Relaxed structures from a DFT study of the gas-phase reaction Ru(C6H6) + C6H5OH → RuH(OC6H5)(C6H6); second reactant: a molecular model of a phenolic hydroxyl, surface modeled: an oxidised carbon mask, or a resist

They can include metastable forms and fragments. Learned potentials proposed many of the starting structures.

A free molecule (12 C, 12 H, 1 O and 1 Ru atoms, singlet), relaxed in ωB97X-D3(BJ):
26
pbc="F F F"
Ru -0.697 1.57 -0.34
C -1.536 1.427 1.594
H -1.088 1.841 2.5
C -1.296 0.051 1.246
H -0.644 -0.565 1.869
C -1.737 -0.423 0.015
H -1.434 -1.413 -0.333
C -2.421 0.476 -0.877
H -2.664 0.15 -1.891
C -2.85 1.764 -0.438
H -3.394 2.418 -1.12
C -2.403 2.244 0.81
H -2.596 3.275 1.107
H -0.448 3.018 -0.987
O 1.123 1.167 -0.848
C 1.608 -0.06 -0.56
C 1.47 -1.114 -1.478
H 0.97 -0.914 -2.43
C 1.965 -2.383 -1.172
H 1.85 -3.194 -1.898
C 2.604 -2.624 0.047
H 2.991 -3.619 0.283
C 2.749 -1.574 0.958
H 3.253 -1.746 1.914
C 2.258 -0.302 0.662
H 2.368 0.528 1.366

The reactants' complex (12 C, 12 H, 1 O and 1 Ru atoms, triplet), relaxed in ωB97X-D3(BJ):
26
pbc="F F F"
Ru -0.238 -0.341 0.055
C -2.009 -1.612 -0.535
H -2.985 -1.306 -0.917
C -1.789 -1.694 0.871
H -2.6 -1.462 1.564
C -0.524 -2.116 1.373
H -0.362 -2.192 2.45
C 0.538 -2.387 0.473
H 1.52 -2.672 0.856
C 0.337 -2.24 -0.93
H 1.161 -2.431 -1.62
C -0.95 -1.885 -1.433
H -1.108 -1.79 -2.509
O 2.627 1.393 -1.502
H 2.279 1.039 -2.33
C 1.586 1.624 -0.648
C 1.883 2.022 0.652
H 2.929 2.113 0.95
C 0.831 2.276 1.558
H 1.063 2.566 2.585
C -0.496 2.139 1.161
H -1.305 2.346 1.865
C -0.822 1.782 -0.179
H -1.844 1.902 -0.543
C 0.237 1.5 -1.098
H 0.04 1.426 -2.171
